Relaxed surfaces of La4LiCu3O4Se4 (P-42m)

Miller indices refer to the conventional cell with roughly a = 5.8 Å, c = 8.9 Å. A slab's termination, or an adsorbate's site, needn't be the most stable one. Unless it was free, the lattice is the bulk crystal's, which may come from another functional.

A (112) slab (12 Cu, 16 La, 4 Li, 16 O and 16 Se atoms), relaxed in r2SCAN with the first 32 atoms held:
64
Lattice="8.1293 0 0 0 12.022 0 0 0 26.1208" pbc="T T F"
O 2.032 5.151 10.815
O 6.097 5.151 10.815
Cu 2.032 11.162 10.815
Cu 6.097 11.162 10.815
Se 2.037 8.702 11.315
Se 6.092 8.702 11.315
La 2.027 2.869 11.478
La 6.102 2.869 11.478
La 4.065 6.062 11.644
La 0 6.055 11.652
Se 0 0.228 11.807
Se 4.065 0.222 11.814
O 0 3.777 12.312
O 4.065 3.777 12.312
Li 0 9.788 12.312
Cu 4.065 9.788 12.312
O 2.032 2.402 13.809
O 6.097 2.402 13.809
Cu 2.032 8.413 13.809
Cu 6.097 8.413 13.809
Se 2.028 5.954 14.31
Se 6.102 5.954 14.31
La 2.037 0.12 14.473
La 6.092 0.12 14.473
La 0 3.314 14.639
La 4.065 3.307 14.646
Se 0 9.496 14.809
Se 4.065 9.502 14.802
O 0 1.028 15.306
O 4.065 1.028 15.306
Cu 0 7.039 15.306
Li 4.065 7.039 15.306
O 2.04 7.866 7.866
O 6.09 7.866 7.866
Se 2.017 11.341 8.306
Se 6.112 11.341 8.306
Cu 1.934 1.722 8.386
Cu 6.195 1.722 8.386
La 2.028 5.632 8.545
La 6.101 5.632 8.545
Se 0 3.085 8.594
La 0 8.796 8.589
La 4.065 8.78 8.634
Se 4.065 2.943 8.662
Li 4.065 0.402 9.226
O 0 6.524 9.295
O 4.065 6.503 9.292
Cu 0 0.241 9.353
Cu 2.027 5.847 16.81
Cu 6.102 5.847 16.81
O 2.031 11.682 16.822
O 6.098 11.682 16.822
Se 2.032 3.184 17.446
Se 6.097 3.184 17.446
La 2.026 9.411 17.518
La 6.104 9.411 17.518
La 0 0.539 17.562
La 4.065 0.555 17.571
Cu 4.065 4.495 17.666
Se 0 6.865 17.805
Se 4.065 6.876 17.84
Li 0 4.447 18.256
O 0 10.349 18.275
O 4.065 10.342 18.261

A (113) slab (15 Cu, 20 La, 5 Li, 20 O and 20 Se atoms), relaxed in r2SCAN with the first 32 atoms held:
80
Lattice="8.1293 0 0 4.0646 15.071 0 0 0 26.3964" pbc="T T F"
La 4.065 7.569 11.214
La 8.129 7.578 11.208
O 4.065 5.205 11.408
O 8.129 5.205 11.408
Se 6.102 10.23 11.41
Se 10.157 10.23 11.41
Cu 6.097 12.741 11.408
Cu 10.162 12.741 11.408
O 2.032 3.561 12.602
O 6.097 3.561 12.602
Li 4.065 11.096 12.602
Cu 8.129 11.096 12.602
Se 4.065 13.61 12.597
Se 8.129 13.603 12.603
La 2.027 1.192 12.8
La 6.102 1.192 12.8
La 4.065 4.289 13.597
La 8.129 4.281 13.602
O 4.065 1.916 13.797
O 8.129 1.916 13.797
Se 2.037 6.942 13.799
Se 6.092 6.942 13.799
Cu 6.097 9.452 13.797
Cu 10.162 9.452 13.797
O 2.032 0.272 14.991
O 6.097 0.272 14.991
Cu 4.065 7.807 14.991
Li 8.129 7.807 14.991
Se 4.065 10.314 14.992
Se 8.129 10.322 14.986
La 6.102 12.974 15.188
La 10.157 12.974 15.188
Li 8.129 2.888 7.688
Se 4.065 5.211 7.692
Se 8.129 5.253 7.846
O 6.108 10.027 7.796
O 10.151 10.027 7.796
La 6.109 7.682 8.07
La 10.149 7.682 8.07
Cu 4.065 3.083 8.358
La 4.065 10.759 8.681
La 8.129 10.759 8.728
Se 6.074 13.307 8.919
Se 10.185 13.307 8.919
O 4.065 8.437 8.969
O 8.129 8.458 8.996
Cu 1.887 0.517 9.502
Cu 6.242 0.517 9.502
Se 8.129 1.859 9.986
Se 4.065 1.588 10.056
Li 8.129 14.101 10.065
O 2.035 6.881 10.249
O 6.094 6.881 10.249
Cu 4.065 13.908 10.188
La 2.014 4.528 10.381
La 6.115 4.528 10.381
La 4.065 0.941 16.004
La 8.129 0.948 16.006
O 4.065 13.671 16.149
O 8.129 13.671 16.159
Se 2.041 3.831 16.334
Se 6.088 3.831 16.334
Cu 2.056 6.553 16.256
Cu 6.074 6.553 16.256
Cu 8.129 5.015 16.853
O 6.096 12.092 17.409
O 10.163 12.092 17.409
Li 4.065 4.825 17.509
Se 4.065 7.245 17.476
Se 8.129 7.266 17.488
La 6.084 9.772 17.702
La 10.174 9.772 17.702
Cu 2.016 2.352 18.053
Cu 6.113 2.352 18.053
La 8.129 12.839 18.332
La 4.065 12.854 18.329
O 4.065 10.531 18.621
O 8.129 10.515 18.602
Se 2.033 0.215 18.687
Se 6.096 0.215 18.687

A (102) slab (9 Cu, 12 La, 3 Li, 12 O and 12 Se atoms), relaxed in r2SCAN with the first 16 atoms held:
48
Lattice="5.7483 0 0 0 14.5126 0 0 0 24.9906" pbc="T T F"
Se 1.44 8.35 11.328
La 1.441 1.241 11.519
O 0 3.128 11.62
O 2.874 3.128 11.62
Cu 0 10.385 11.62
Cu 2.874 10.385 11.62
La 1.441 5.016 11.722
Se 1.44 12.42 11.912
Se 4.308 6.068 13.086
La 4.308 13.471 13.277
O 0 0.852 13.374
O 2.874 0.852 13.374
Li 0 8.108 13.374
Cu 2.874 8.108 13.374
La 4.308 2.745 13.471
Se 4.308 10.148 13.662
Se 1.46 12.845 7.764
La 1.438 5.922 8.098
O 0.104 7.779 8.206
O 2.795 7.763 8.178
Se 1.472 2.476 8.282
Cu 2.664 0.301 8.528
Cu 0.254 0.369 8.472
La 1.465 9.536 8.464
Se 4.302 10.574 9.609
Li 5.722 12.603 9.746
La 4.313 3.44 9.792
O 2.886 5.396 9.8
O 5.735 5.391 9.794
Cu 2.787 12.566 9.796
La 4.311 7.36 9.908
Se 4.346 0.181 10.187
Se 1.399 3.825 14.86
La 1.43 11.129 15.084
La 1.44 0.531 15.19
Cu 2.904 5.911 15.174
Cu 5.716 5.853 15.228
O 0.007 13.103 15.201
O 2.858 13.097 15.198
Se 1.434 7.909 15.389
Cu 3.24 3.72 16.43
La 4.286 8.932 16.536
Se 4.286 1.558 16.684
O 2.951 10.718 16.803
O 5.643 10.715 16.797
La 4.302 12.554 16.897
Li 5.732 3.699 17.021
Se 4.296 5.753 17.223

A (111) slab (9 Cu, 12 La, 3 Li, 12 O and 12 Se atoms), relaxed in r2SCAN with the first 20 atoms held:
48
Lattice="8.1293 0 0 4.0646 9.745 0 0 0 26.1088" pbc="T T F"
Se 4.065 2.819 10.9
Se 8.129 2.823 10.892
Se 6.102 9.04 11.514
Se 10.157 9.04 11.514
Cu 4.065 0.634 12.129
Li 8.129 0.634 12.129
O 6.097 5.507 12.129
O 10.162 5.507 12.129
La 4.065 6.625 12.647
La 8.129 6.629 12.638
La 2.037 3.539 13.462
La 6.092 3.539 13.462
O 4.065 4.659 13.976
O 8.129 4.659 13.976
Cu 6.097 9.532 13.976
Cu 10.162 9.532 13.976
Se 4.065 1.128 14.586
Se 8.129 1.124 14.595
Se 6.092 7.345 15.208
Se 10.166 7.345 15.208
Se 2.016 0.83 7.855
Se 6.113 0.83 7.855
Li 4.065 1.962 8.422
O 6.108 7.089 8.459
O 10.15 7.089 8.459
Cu 8.129 1.642 8.818
La 4.065 8.195 8.819
La 8.129 8.236 8.882
La 6.108 5.23 9.814
La 10.151 5.23 9.814
Cu 2.119 1.379 10.234
Cu 6.011 1.379 10.234
O 4.065 6.284 10.253
O 8.129 6.301 10.268
Li 8.129 8.729 15.811
O 2.034 3.867 15.851
O 6.095 3.867 15.851
Cu 4.065 8.818 15.885
La 4.065 4.943 16.304
La 8.129 4.926 16.303
La 2.033 1.945 17.267
La 6.096 1.945 17.267
Cu 6.08 8.465 17.375
Cu 10.179 8.465 17.375
O 4.065 3.061 17.648
O 8.129 3.058 17.654
Se 8.129 9.257 18.24
Se 4.065 9.258 18.327
